Relaxed surfaces of ScHf7W4C12 (Pm)

Miller indices refer to the conventional cell with roughly a = 5.5 Å, b = 3.2 Å, c = 15.9 Å, beta = 90.0°. A slab's termination, or an adsorbate's site, needn't be the most stable one. Unless it was free, the lattice is the bulk crystal's, which may come from another functional.

A (100) slab (24 C, 14 Hf, 2 Sc and 8 W atoms), relaxed in r2SCAN with the first 32 atoms held:
48
Lattice="3.1781 0 0 0 15.8863 0 0 0 28.7588" pbc="T T F"
Hf 1.589 1.385 11.175
Hf 1.589 6.599 11.17
C 1.589 10.691 11.168
C 1.589 13.176 11.164
C 0 2.765 12.084
C 0 5.244 12.088
Hf 0 9.332 12.086
Hf 0 14.571 12.091
W 1.589 3.992 13.008
C 1.589 7.97 13.004
W 1.589 11.939 13.004
C 1.589 15.882 12.987
Sc 0 1.385 13.92
Hf 0 6.599 13.921
C 0 10.691 13.92
C 0 13.181 13.924
C 1.589 2.784 14.846
C 1.589 5.252 14.839
Hf 1.589 9.333 14.838
Hf 1.589 14.589 14.832
C 0 0.017 15.77
W 0 4.006 15.755
C 0 7.971 15.756
W 0 11.94 15.753
Hf 1.589 1.387 16.679
Hf 1.589 6.601 16.674
C 1.589 10.692 16.673
C 1.589 13.177 16.668
C 0 2.766 17.589
C 0 5.245 17.592
Hf 0 9.334 17.59
Hf 0 14.572 17.595
W 1.589 11.937 7.872
C 0 10.621 8.436
C 0 13.246 8.442
Hf 1.589 9.306 9.385
Hf 1.589 14.571 9.386
C 0 0.067 10.188
C 0 7.925 10.198
W 0 11.932 10.286
W 1.589 3.988 18.47
C 1.589 15.841 18.531
C 1.589 8.015 18.56
Sc 0 1.296 19.419
Hf 0 6.624 19.373
C 1.589 2.708 20.323
C 1.589 5.324 20.336
W 0 3.988 20.866

A (100) slab with H added as an adsorbate (48 C, 1 H, 28 Hf, 4 Sc and 16 W atoms), relaxed in r2SCAN with the first 80 atoms held:
97
Lattice="6.3562 0 0 0 15.8863 0 0 0 28.7588" pbc="T T F"
W 0 3.988 6.642
W 3.178 3.988 6.642
C 1.589 2.708 7.186
C 4.767 2.708 7.186
C 1.589 5.324 7.173
C 4.767 5.324 7.173
Sc 0 1.296 8.09
Sc 3.178 1.296 8.09
Hf 0 6.624 8.136
Hf 3.178 6.624 8.136
C 1.589 8.015 8.948
C 4.767 8.015 8.948
W 1.589 3.988 9.038
W 4.767 3.988 9.038
C 1.589 15.841 8.978
C 4.767 15.841 8.978
C 0 2.766 9.92
C 3.178 2.766 9.92
C 0 5.245 9.917
C 3.178 5.245 9.917
Hf 0 9.334 9.918
Hf 3.178 9.334 9.918
Hf 0 14.572 9.914
Hf 3.178 14.572 9.914
Hf 1.589 1.387 10.83
Hf 4.767 1.387 10.83
Hf 1.589 6.601 10.835
Hf 4.767 6.601 10.835
C 1.589 10.692 10.836
C 4.767 10.692 10.836
C 1.589 13.177 10.841
C 4.767 13.177 10.841
C 0 0.017 11.739
C 3.178 0.017 11.739
W 0 4.006 11.754
W 3.178 4.006 11.754
C 0 7.971 11.753
C 3.178 7.971 11.753
W 0 11.94 11.756
W 3.178 11.94 11.756
C 1.589 2.784 12.662
C 4.767 2.784 12.662
C 1.589 5.252 12.67
C 4.767 5.252 12.67
Hf 1.589 9.333 12.671
Hf 4.767 9.333 12.671
Hf 1.589 14.589 12.677
Hf 4.767 14.589 12.677
Sc 0 1.385 13.589
Sc 3.178 1.385 13.589
Hf 0 6.599 13.588
Hf 3.178 6.599 13.588
C 0 10.691 13.588
C 3.178 10.691 13.588
C 0 13.181 13.585
C 3.178 13.181 13.585
W 1.589 3.992 14.5
W 4.767 3.992 14.5
C 1.589 7.97 14.505
C 4.767 7.97 14.505
W 1.589 11.939 14.505
W 4.767 11.939 14.505
C 1.589 15.882 14.522
C 4.767 15.882 14.522
C 0 2.765 15.424
C 3.178 2.765 15.424
C 0 5.244 15.421
C 3.178 5.244 15.421
Hf 0 9.332 15.423
Hf 3.178 9.332 15.423
Hf 0 14.571 15.418
Hf 3.178 14.571 15.418
Hf 1.589 1.385 16.334
Hf 4.767 1.385 16.334
Hf 1.589 6.599 16.339
Hf 4.767 6.599 16.339
C 1.589 10.691 16.34
C 4.767 10.691 16.34
C 1.589 13.176 16.345
C 4.767 13.176 16.345
W 3.197 11.932 17.219
W 6.337 11.932 17.22
C 0.001 0.069 17.321
C 3.177 0.069 17.321
C 0.001 7.924 17.312
C 3.177 7.924 17.312
Hf 1.589 9.311 18.126
Hf 4.767 9.309 18.113
Hf 1.589 14.566 18.126
Hf 4.767 14.567 18.116
C 0.006 10.626 19.064
C 3.173 10.626 19.064
C 0.007 13.24 19.058
C 3.171 13.24 19.058
W 4.767 11.934 19.608
W 1.588 11.936 19.687
H 1.58 11.826 21.448

A (100) slab with H added as an adsorbate (48 C, 1 H, 28 Hf, 4 Sc and 16 W atoms), relaxed in r2SCAN with the first 80 atoms held:
97
Lattice="6.3562 0 0 0 15.8863 0 0 0 28.7588" pbc="T T F"
W 1.589 11.937 6.622
W 4.767 11.937 6.622
C 0 10.621 7.186
C 3.178 10.621 7.186
C 0 13.246 7.192
C 3.178 13.246 7.192
Hf 1.589 9.306 8.135
Hf 4.767 9.306 8.135
Hf 1.589 14.571 8.136
Hf 4.767 14.571 8.136
C 0 0.067 8.938
C 3.178 0.067 8.938
C 0 7.925 8.948
C 3.178 7.925 8.948
W 0 11.932 9.036
W 3.178 11.932 9.036
Hf 1.589 1.385 9.925
Hf 4.767 1.385 9.925
Hf 1.589 6.599 9.92
Hf 4.767 6.599 9.92
C 1.589 10.691 9.918
C 4.767 10.691 9.918
C 1.589 13.176 9.914
C 4.767 13.176 9.914
C 0 2.765 10.834
C 3.178 2.765 10.834
C 0 5.244 10.838
C 3.178 5.244 10.838
Hf 0 9.332 10.836
Hf 3.178 9.332 10.836
Hf 0 14.571 10.841
Hf 3.178 14.571 10.841
C 1.589 15.882 11.737
C 4.767 15.882 11.737
W 1.589 3.992 11.758
W 4.767 3.992 11.758
C 1.589 7.97 11.754
C 4.767 7.97 11.754
W 1.589 11.939 11.754
W 4.767 11.939 11.754
Sc 0 1.385 12.67
Sc 3.178 1.385 12.67
Hf 0 6.599 12.671
Hf 3.178 6.599 12.671
C 0 10.691 12.67
C 3.178 10.691 12.67
C 0 13.181 12.674
C 3.178 13.181 12.674
C 1.589 2.784 13.596
C 4.767 2.784 13.596
C 1.589 5.252 13.589
C 4.767 5.252 13.589
Hf 1.589 9.333 13.588
Hf 4.767 9.333 13.588
Hf 1.589 14.589 13.582
Hf 4.767 14.589 13.582
C 0 0.017 14.52
C 3.178 0.017 14.52
W 0 4.006 14.505
W 3.178 4.006 14.505
C 0 7.971 14.506
C 3.178 7.971 14.506
W 0 11.94 14.503
W 3.178 11.94 14.503
Hf 1.589 1.387 15.429
Hf 4.767 1.387 15.429
Hf 1.589 6.601 15.424
Hf 4.767 6.601 15.424
C 1.589 10.692 15.423
C 4.767 10.692 15.423
C 1.589 13.177 15.418
C 4.767 13.177 15.418
C 0 2.766 16.339
C 3.178 2.766 16.339
C 0 5.245 16.342
C 3.178 5.245 16.342
Hf 0 9.334 16.34
Hf 3.178 9.334 16.34
Hf 0 14.572 16.345
Hf 3.178 14.572 16.345
W 1.62 3.99 17.211
W 4.736 3.99 17.211
C 1.588 8.016 17.311
C 4.768 8.016 17.311
C 1.589 15.843 17.278
C 4.768 15.843 17.278
Hf 0 6.615 18.12
Hf 3.178 6.62 18.115
Sc 0 1.31 18.166
Sc 3.178 1.301 18.163
C 1.583 2.721 19.064
C 4.773 2.719 19.064
C 1.579 5.314 19.076
C 4.777 5.314 19.076
W 3.178 3.991 19.597
W 6.354 3.995 19.681
H 6.35 4.218 21.425

A (100) slab with H added as an adsorbate (48 C, 1 H, 28 Hf, 4 Sc and 16 W atoms), relaxed in r2SCAN with the first 80 atoms held:
97
Lattice="6.3562 0 0 0 15.8863 0 0 0 28.7588" pbc="T T F"
W 0 3.988 6.642
W 3.178 3.988 6.642
C 1.589 2.708 7.186
C 4.767 2.708 7.186
C 1.589 5.324 7.173
C 4.767 5.324 7.173
Sc 0 1.296 8.09
Sc 3.178 1.296 8.09
Hf 0 6.624 8.136
Hf 3.178 6.624 8.136
C 1.589 8.015 8.948
C 4.767 8.015 8.948
W 1.589 3.988 9.038
W 4.767 3.988 9.038
C 1.589 15.841 8.978
C 4.767 15.841 8.978
C 0 2.766 9.92
C 3.178 2.766 9.92
C 0 5.245 9.917
C 3.178 5.245 9.917
Hf 0 9.334 9.918
Hf 3.178 9.334 9.918
Hf 0 14.572 9.914
Hf 3.178 14.572 9.914
Hf 1.589 1.387 10.83
Hf 4.767 1.387 10.83
Hf 1.589 6.601 10.835
Hf 4.767 6.601 10.835
C 1.589 10.692 10.836
C 4.767 10.692 10.836
C 1.589 13.177 10.841
C 4.767 13.177 10.841
C 0 0.017 11.739
C 3.178 0.017 11.739
W 0 4.006 11.754
W 3.178 4.006 11.754
C 0 7.971 11.753
C 3.178 7.971 11.753
W 0 11.94 11.756
W 3.178 11.94 11.756
C 1.589 2.784 12.662
C 4.767 2.784 12.662
C 1.589 5.252 12.67
C 4.767 5.252 12.67
Hf 1.589 9.333 12.671
Hf 4.767 9.333 12.671
Hf 1.589 14.589 12.677
Hf 4.767 14.589 12.677
Sc 0 1.385 13.589
Sc 3.178 1.385 13.589
Hf 0 6.599 13.588
Hf 3.178 6.599 13.588
C 0 10.691 13.588
C 3.178 10.691 13.588
C 0 13.181 13.585
C 3.178 13.181 13.585
W 1.589 3.992 14.5
W 4.767 3.992 14.5
C 1.589 7.97 14.505
C 4.767 7.97 14.505
W 1.589 11.939 14.505
W 4.767 11.939 14.505
C 1.589 15.882 14.522
C 4.767 15.882 14.522
C 0 2.765 15.424
C 3.178 2.765 15.424
C 0 5.244 15.421
C 3.178 5.244 15.421
Hf 0 9.332 15.423
Hf 3.178 9.332 15.423
Hf 0 14.571 15.418
Hf 3.178 14.571 15.418
Hf 1.589 1.385 16.334
Hf 4.767 1.385 16.334
Hf 1.589 6.599 16.339
Hf 4.767 6.599 16.339
C 1.589 10.691 16.34
C 4.767 10.691 16.34
C 1.589 13.176 16.345
C 4.767 13.176 16.345
W 0 11.93 17.221
W 3.178 11.934 17.197
C 0 0.064 17.319
C 3.178 0.063 17.319
C 0 7.927 17.312
C 3.178 7.929 17.311
Hf 1.598 9.319 18.121
Hf 4.758 9.319 18.121
Hf 1.597 14.556 18.122
Hf 4.759 14.556 18.122
C 0 10.59 19.004
C 0 13.279 19.003
C 3.178 10.694 19.081
C 3.178 13.172 19.071
W 1.455 11.935 19.688
W 4.901 11.935 19.688
H 0 11.927 21.062

A (100) slab with N added as an adsorbate (48 C, 28 Hf, 1 N, 4 Sc and 16 W atoms), relaxed in r2SCAN with the first 80 atoms held:
97
Lattice="6.3562 0 0 0 15.8863 0 0 0 28.7588" pbc="T T F"
W 0 3.988 6.642
W 3.178 3.988 6.642
C 1.589 2.708 7.186
C 4.767 2.708 7.186
C 1.589 5.324 7.173
C 4.767 5.324 7.173
Sc 0 1.296 8.09
Sc 3.178 1.296 8.09
Hf 0 6.624 8.136
Hf 3.178 6.624 8.136
C 1.589 8.015 8.948
C 4.767 8.015 8.948
W 1.589 3.988 9.038
W 4.767 3.988 9.038
C 1.589 15.841 8.978
C 4.767 15.841 8.978
C 0 2.766 9.92
C 3.178 2.766 9.92
C 0 5.245 9.917
C 3.178 5.245 9.917
Hf 0 9.334 9.918
Hf 3.178 9.334 9.918
Hf 0 14.572 9.914
Hf 3.178 14.572 9.914
Hf 1.589 1.387 10.83
Hf 4.767 1.387 10.83
Hf 1.589 6.601 10.835
Hf 4.767 6.601 10.835
C 1.589 10.692 10.836
C 4.767 10.692 10.836
C 1.589 13.177 10.841
C 4.767 13.177 10.841
C 0 0.017 11.739
C 3.178 0.017 11.739
W 0 4.006 11.754
W 3.178 4.006 11.754
C 0 7.971 11.753
C 3.178 7.971 11.753
W 0 11.94 11.756
W 3.178 11.94 11.756
C 1.589 2.784 12.662
C 4.767 2.784 12.662
C 1.589 5.252 12.67
C 4.767 5.252 12.67
Hf 1.589 9.333 12.671
Hf 4.767 9.333 12.671
Hf 1.589 14.589 12.677
Hf 4.767 14.589 12.677
Sc 0 1.385 13.589
Sc 3.178 1.385 13.589
Hf 0 6.599 13.588
Hf 3.178 6.599 13.588
C 0 10.691 13.588
C 3.178 10.691 13.588
C 0 13.181 13.585
C 3.178 13.181 13.585
W 1.589 3.992 14.5
W 4.767 3.992 14.5
C 1.589 7.97 14.505
C 4.767 7.97 14.505
W 1.589 11.939 14.505
W 4.767 11.939 14.505
C 1.589 15.882 14.522
C 4.767 15.882 14.522
C 0 2.765 15.424
C 3.178 2.765 15.424
C 0 5.244 15.421
C 3.178 5.244 15.421
Hf 0 9.332 15.423
Hf 3.178 9.332 15.423
Hf 0 14.571 15.418
Hf 3.178 14.571 15.418
Hf 1.589 1.385 16.334
Hf 4.767 1.385 16.334
Hf 1.589 6.599 16.339
Hf 4.767 6.599 16.339
C 1.589 10.691 16.34
C 4.767 10.691 16.34
C 1.589 13.176 16.345
C 4.767 13.176 16.345
W 0 11.931 17.165
W 3.178 11.93 17.228
C 0 0.059 17.324
C 3.178 0.067 17.321
C 0 7.932 17.317
C 3.178 7.923 17.315
Hf 1.61 9.332 18.117
Hf 4.746 9.332 18.118
Hf 1.61 14.54 18.117
Hf 4.746 14.54 18.117
C 0 10.636 18.936
C 0 13.23 18.932
C 3.178 10.667 19.133
C 3.178 13.198 19.128
W 1.397 11.934 19.794
W 4.959 11.934 19.797
N 0 11.932 21.123

A (100) slab with N added as an adsorbate (48 C, 28 Hf, 1 N, 4 Sc and 16 W atoms), relaxed in r2SCAN with the first 80 atoms held:
97
Lattice="6.3562 0 0 0 15.8863 0 0 0 28.7588" pbc="T T F"
W 0 3.988 6.642
W 3.178 3.988 6.642
C 1.589 2.708 7.186
C 4.767 2.708 7.186
C 1.589 5.324 7.173
C 4.767 5.324 7.173
Sc 0 1.296 8.09
Sc 3.178 1.296 8.09
Hf 0 6.624 8.136
Hf 3.178 6.624 8.136
C 1.589 8.015 8.948
C 4.767 8.015 8.948
W 1.589 3.988 9.038
W 4.767 3.988 9.038
C 1.589 15.841 8.978
C 4.767 15.841 8.978
C 0 2.766 9.92
C 3.178 2.766 9.92
C 0 5.245 9.917
C 3.178 5.245 9.917
Hf 0 9.334 9.918
Hf 3.178 9.334 9.918
Hf 0 14.572 9.914
Hf 3.178 14.572 9.914
Hf 1.589 1.387 10.83
Hf 4.767 1.387 10.83
Hf 1.589 6.601 10.835
Hf 4.767 6.601 10.835
C 1.589 10.692 10.836
C 4.767 10.692 10.836
C 1.589 13.177 10.841
C 4.767 13.177 10.841
C 0 0.017 11.739
C 3.178 0.017 11.739
W 0 4.006 11.754
W 3.178 4.006 11.754
C 0 7.971 11.753
C 3.178 7.971 11.753
W 0 11.94 11.756
W 3.178 11.94 11.756
C 1.589 2.784 12.662
C 4.767 2.784 12.662
C 1.589 5.252 12.67
C 4.767 5.252 12.67
Hf 1.589 9.333 12.671
Hf 4.767 9.333 12.671
Hf 1.589 14.589 12.677
Hf 4.767 14.589 12.677
Sc 0 1.385 13.589
Sc 3.178 1.385 13.589
Hf 0 6.599 13.588
Hf 3.178 6.599 13.588
C 0 10.691 13.588
C 3.178 10.691 13.588
C 0 13.181 13.585
C 3.178 13.181 13.585
W 1.589 3.992 14.5
W 4.767 3.992 14.5
C 1.589 7.97 14.505
C 4.767 7.97 14.505
W 1.589 11.939 14.505
W 4.767 11.939 14.505
C 1.589 15.882 14.522
C 4.767 15.882 14.522
C 0 2.765 15.424
C 3.178 2.765 15.424
C 0 5.244 15.421
C 3.178 5.244 15.421
Hf 0 9.332 15.423
Hf 3.178 9.332 15.423
Hf 0 14.571 15.418
Hf 3.178 14.571 15.418
Hf 1.589 1.385 16.334
Hf 4.767 1.385 16.334
Hf 1.589 6.599 16.339
Hf 4.767 6.599 16.339
C 1.589 10.691 16.34
C 4.767 10.691 16.34
C 1.589 13.176 16.345
C 4.767 13.176 16.345
W 3.178 11.933 17.231
W 0 11.955 17.214
C 0 0.071 17.331
C 3.178 0.071 17.316
C 0 7.938 17.305
C 3.178 7.938 17.328
Hf 1.594 9.29 18.113
Hf 4.763 9.29 18.113
Hf 1.595 14.582 18.124
Hf 4.761 14.582 18.124
C 0 13.185 18.972
C 3.178 10.611 19.08
C 3.178 13.301 19.11
C 0.001 10.314 19.528
W 1.647 11.925 19.65
W 4.709 11.925 19.65
N 0 11.06 20.633

A (100) slab with N added as an adsorbate (48 C, 28 Hf, 1 N, 4 Sc and 16 W atoms), relaxed in r2SCAN with the first 80 atoms held:
97
Lattice="6.3562 0 0 0 15.8863 0 0 0 28.7588" pbc="T T F"
W 1.589 11.937 6.622
W 4.767 11.937 6.622
C 0 10.621 7.186
C 3.178 10.621 7.186
C 0 13.246 7.192
C 3.178 13.246 7.192
Hf 1.589 9.306 8.135
Hf 4.767 9.306 8.135
Hf 1.589 14.571 8.136
Hf 4.767 14.571 8.136
C 0 0.067 8.938
C 3.178 0.067 8.938
C 0 7.925 8.948
C 3.178 7.925 8.948
W 0 11.932 9.036
W 3.178 11.932 9.036
Hf 1.589 1.385 9.925
Hf 4.767 1.385 9.925
Hf 1.589 6.599 9.92
Hf 4.767 6.599 9.92
C 1.589 10.691 9.918
C 4.767 10.691 9.918
C 1.589 13.176 9.914
C 4.767 13.176 9.914
C 0 2.765 10.834
C 3.178 2.765 10.834
C 0 5.244 10.838
C 3.178 5.244 10.838
Hf 0 9.332 10.836
Hf 3.178 9.332 10.836
Hf 0 14.571 10.841
Hf 3.178 14.571 10.841
C 1.589 15.882 11.737
C 4.767 15.882 11.737
W 1.589 3.992 11.758
W 4.767 3.992 11.758
C 1.589 7.97 11.754
C 4.767 7.97 11.754
W 1.589 11.939 11.754
W 4.767 11.939 11.754
Sc 0 1.385 12.67
Sc 3.178 1.385 12.67
Hf 0 6.599 12.671
Hf 3.178 6.599 12.671
C 0 10.691 12.67
C 3.178 10.691 12.67
C 0 13.181 12.674
C 3.178 13.181 12.674
C 1.589 2.784 13.596
C 4.767 2.784 13.596
C 1.589 5.252 13.589
C 4.767 5.252 13.589
Hf 1.589 9.333 13.588
Hf 4.767 9.333 13.588
Hf 1.589 14.589 13.582
Hf 4.767 14.589 13.582
C 0 0.017 14.52
C 3.178 0.017 14.52
W 0 4.006 14.505
W 3.178 4.006 14.505
C 0 7.971 14.506
C 3.178 7.971 14.506
W 0 11.94 14.503
W 3.178 11.94 14.503
Hf 1.589 1.387 15.429
Hf 4.767 1.387 15.429
Hf 1.589 6.601 15.424
Hf 4.767 6.601 15.424
C 1.589 10.692 15.423
C 4.767 10.692 15.423
C 1.589 13.177 15.418
C 4.767 13.177 15.418
C 0 2.766 16.339
C 3.178 2.766 16.339
C 0 5.245 16.342
C 3.178 5.245 16.342
Hf 0 9.334 16.34
Hf 3.178 9.334 16.34
Hf 0 14.572 16.345
Hf 3.178 14.572 16.345
W 1.582 3.998 17.184
W 4.793 4.007 17.186
C 1.576 8.012 17.31
C 4.753 8.015 17.318
C 1.61 15.848 17.281
C 4.777 15.842 17.286
Hf 3.143 6.606 18.127
Hf 6.336 6.604 18.138
Sc 0.068 1.236 18.222
Sc 3.187 1.307 18.182
C 1.627 2.734 18.957
C 4.729 5.28 19.03
C 1.509 5.279 19.116
W 6.22 3.854 19.518
W 3.19 3.97 19.608
N 5.55 1.91 20.215
C 4.491 2.586 20.259

A (100) slab (48 C, 28 Hf, 4 Sc and 16 W atoms), relaxed in HSE06+D4 with the first 80 atoms held:
96
Lattice="6.3562 0 0 0 15.8863 0 0 0 28.7588" pbc="T T F"
W 0 3.988 6.642
W 3.178 3.988 6.642
C 1.589 2.708 7.186
C 4.767 2.708 7.186
C 1.589 5.324 7.173
C 4.767 5.324 7.173
Sc 0 1.296 8.09
Sc 3.178 1.296 8.09
Hf 0 6.624 8.136
Hf 3.178 6.624 8.136
C 1.589 8.015 8.948
C 4.767 8.015 8.948
W 1.589 3.988 9.038
W 4.767 3.988 9.038
C 1.589 15.841 8.978
C 4.767 15.841 8.978
C 0 2.766 9.92
C 3.178 2.766 9.92
C 0 5.245 9.917
C 3.178 5.245 9.917
Hf 0 9.334 9.918
Hf 3.178 9.334 9.918
Hf 0 14.572 9.914
Hf 3.178 14.572 9.914
Hf 1.589 1.387 10.83
Hf 4.767 1.387 10.83
Hf 1.589 6.601 10.835
Hf 4.767 6.601 10.835
C 1.589 10.692 10.836
C 4.767 10.692 10.836
C 1.589 13.177 10.841
C 4.767 13.177 10.841
C 0 0.017 11.739
C 3.178 0.017 11.739
W 0 4.006 11.754
W 3.178 4.006 11.754
C 0 7.971 11.753
C 3.178 7.971 11.753
W 0 11.94 11.756
W 3.178 11.94 11.756
C 1.589 2.784 12.662
C 4.767 2.784 12.662
C 1.589 5.252 12.67
C 4.767 5.252 12.67
Hf 1.589 9.333 12.671
Hf 4.767 9.333 12.671
Hf 1.589 14.589 12.677
Hf 4.767 14.589 12.677
Sc 0 1.385 13.589
Sc 3.178 1.385 13.589
Hf 0 6.599 13.588
Hf 3.178 6.599 13.588
C 0 10.691 13.588
C 3.178 10.691 13.588
C 0 13.181 13.585
C 3.178 13.181 13.585
W 1.589 3.992 14.5
W 4.767 3.992 14.5
C 1.589 7.97 14.505
C 4.767 7.97 14.505
W 1.589 11.939 14.505
W 4.767 11.939 14.505
C 1.589 15.882 14.522
C 4.767 15.882 14.522
C 0 2.765 15.424
C 3.178 2.765 15.424
C 0 5.244 15.421
C 3.178 5.244 15.421
Hf 0 9.332 15.423
Hf 3.178 9.332 15.423
Hf 0 14.571 15.418
Hf 3.178 14.571 15.418
Hf 1.589 1.385 16.334
Hf 4.767 1.385 16.334
Hf 1.589 6.599 16.339
Hf 4.767 6.599 16.339
C 1.589 10.691 16.34
C 4.767 10.691 16.34
C 1.589 13.176 16.345
C 4.767 13.176 16.345
W 0 11.931 17.203
W 3.178 11.931 17.203
C 0 0.062 17.316
C 3.178 0.062 17.316
C 0 7.931 17.302
C 3.178 7.931 17.302
Hf 1.589 9.308 18.108
Hf 4.767 9.308 18.108
Hf 1.589 14.57 18.108
Hf 4.767 14.57 18.108
C 0 10.638 19.028
C 3.178 10.638 19.028
C 0 13.228 19.026
C 3.178 13.228 19.026
W 1.589 11.937 19.598
W 4.767 11.937 19.598

A (100) slab with H added as an adsorbate (48 C, 1 H, 28 Hf, 4 Sc and 16 W atoms), relaxed in HSE06+D4 with the first 80 atoms held:
97
Lattice="6.3562 0 0 0 15.8863 0 0 0 28.7588" pbc="T T F"
W 0 3.988 6.642
W 3.178 3.988 6.642
C 1.589 2.708 7.186
C 4.767 2.708 7.186
C 1.589 5.324 7.173
C 4.767 5.324 7.173
Sc 0 1.296 8.09
Sc 3.178 1.296 8.09
Hf 0 6.624 8.136
Hf 3.178 6.624 8.136
C 1.589 8.015 8.948
C 4.767 8.015 8.948
W 1.589 3.988 9.038
W 4.767 3.988 9.038
C 1.589 15.841 8.978
C 4.767 15.841 8.978
C 0 2.766 9.92
C 3.178 2.766 9.92
C 0 5.245 9.917
C 3.178 5.245 9.917
Hf 0 9.334 9.918
Hf 3.178 9.334 9.918
Hf 0 14.572 9.914
Hf 3.178 14.572 9.914
Hf 1.589 1.387 10.83
Hf 4.767 1.387 10.83
Hf 1.589 6.601 10.835
Hf 4.767 6.601 10.835
C 1.589 10.692 10.836
C 4.767 10.692 10.836
C 1.589 13.177 10.841
C 4.767 13.177 10.841
C 0 0.017 11.739
C 3.178 0.017 11.739
W 0 4.006 11.754
W 3.178 4.006 11.754
C 0 7.971 11.753
C 3.178 7.971 11.753
W 0 11.94 11.756
W 3.178 11.94 11.756
C 1.589 2.784 12.662
C 4.767 2.784 12.662
C 1.589 5.252 12.67
C 4.767 5.252 12.67
Hf 1.589 9.333 12.671
Hf 4.767 9.333 12.671
Hf 1.589 14.589 12.677
Hf 4.767 14.589 12.677
Sc 0 1.385 13.589
Sc 3.178 1.385 13.589
Hf 0 6.599 13.588
Hf 3.178 6.599 13.588
C 0 10.691 13.588
C 3.178 10.691 13.588
C 0 13.181 13.585
C 3.178 13.181 13.585
W 1.589 3.992 14.5
W 4.767 3.992 14.5
C 1.589 7.97 14.505
C 4.767 7.97 14.505
W 1.589 11.939 14.505
W 4.767 11.939 14.505
C 1.589 15.882 14.522
C 4.767 15.882 14.522
C 0 2.765 15.424
C 3.178 2.765 15.424
C 0 5.244 15.421
C 3.178 5.244 15.421
Hf 0 9.332 15.423
Hf 3.178 9.332 15.423
Hf 0 14.571 15.418
Hf 3.178 14.571 15.418
Hf 1.589 1.385 16.334
Hf 4.767 1.385 16.334
Hf 1.589 6.599 16.339
Hf 4.767 6.599 16.339
C 1.589 10.691 16.34
C 4.767 10.691 16.34
C 1.589 13.176 16.345
C 4.767 13.176 16.345
W 3.196 11.931 17.195
W 6.338 11.931 17.195
C 0.001 0.063 17.313
C 3.178 0.063 17.313
C 0.001 7.931 17.3
C 3.177 7.931 17.3
Hf 1.589 9.316 18.113
Hf 4.767 9.314 18.101
Hf 1.589 14.564 18.111
Hf 4.767 14.565 18.102
C 0.005 10.643 19.022
C 3.173 10.643 19.022
C 0.006 13.223 19.018
C 3.172 13.223 19.018
W 4.767 11.937 19.582
W 1.589 11.939 19.654
H 1.587 11.867 21.415

A (100) slab with N added as an adsorbate (48 C, 28 Hf, 1 N, 4 Sc and 16 W atoms), relaxed in HSE06+D4 with the first 80 atoms held:
97
Lattice="6.3562 0 0 0 15.8863 0 0 0 28.7588" pbc="T T F"
W 0 3.988 6.642
W 3.178 3.988 6.642
C 1.589 2.708 7.186
C 4.767 2.708 7.186
C 1.589 5.324 7.173
C 4.767 5.324 7.173
Sc 0 1.296 8.09
Sc 3.178 1.296 8.09
Hf 0 6.624 8.136
Hf 3.178 6.624 8.136
C 1.589 8.015 8.948
C 4.767 8.015 8.948
W 1.589 3.988 9.038
W 4.767 3.988 9.038
C 1.589 15.841 8.978
C 4.767 15.841 8.978
C 0 2.766 9.92
C 3.178 2.766 9.92
C 0 5.245 9.917
C 3.178 5.245 9.917
Hf 0 9.334 9.918
Hf 3.178 9.334 9.918
Hf 0 14.572 9.914
Hf 3.178 14.572 9.914
Hf 1.589 1.387 10.83
Hf 4.767 1.387 10.83
Hf 1.589 6.601 10.835
Hf 4.767 6.601 10.835
C 1.589 10.692 10.836
C 4.767 10.692 10.836
C 1.589 13.177 10.841
C 4.767 13.177 10.841
C 0 0.017 11.739
C 3.178 0.017 11.739
W 0 4.006 11.754
W 3.178 4.006 11.754
C 0 7.971 11.753
C 3.178 7.971 11.753
W 0 11.94 11.756
W 3.178 11.94 11.756
C 1.589 2.784 12.662
C 4.767 2.784 12.662
C 1.589 5.252 12.67
C 4.767 5.252 12.67
Hf 1.589 9.333 12.671
Hf 4.767 9.333 12.671
Hf 1.589 14.589 12.677
Hf 4.767 14.589 12.677
Sc 0 1.385 13.589
Sc 3.178 1.385 13.589
Hf 0 6.599 13.588
Hf 3.178 6.599 13.588
C 0 10.691 13.588
C 3.178 10.691 13.588
C 0 13.181 13.585
C 3.178 13.181 13.585
W 1.589 3.992 14.5
W 4.767 3.992 14.5
C 1.589 7.97 14.505
C 4.767 7.97 14.505
W 1.589 11.939 14.505
W 4.767 11.939 14.505
C 1.589 15.882 14.522
C 4.767 15.882 14.522
C 0 2.765 15.424
C 3.178 2.765 15.424
C 0 5.244 15.421
C 3.178 5.244 15.421
Hf 0 9.332 15.423
Hf 3.178 9.332 15.423
Hf 0 14.571 15.418
Hf 3.178 14.571 15.418
Hf 1.589 1.385 16.334
Hf 4.767 1.385 16.334
Hf 1.589 6.599 16.339
Hf 4.767 6.599 16.339
C 1.589 10.691 16.34
C 4.767 10.691 16.34
C 1.589 13.176 16.345
C 4.767 13.176 16.345
W 0 11.931 17.151
W 3.178 11.93 17.204
C 0 0.053 17.313
C 3.178 0.062 17.31
C 0 7.94 17.306
C 3.178 7.931 17.303
Hf 1.609 9.333 18.107
Hf 4.746 9.333 18.107
Hf 1.609 14.539 18.106
Hf 4.747 14.539 18.107
C 0 10.644 18.902
C 0 13.222 18.898
C 3.178 10.684 19.097
C 3.178 13.184 19.091
W 1.393 11.933 19.757
W 4.965 11.933 19.756
N -0.001 11.934 21.075
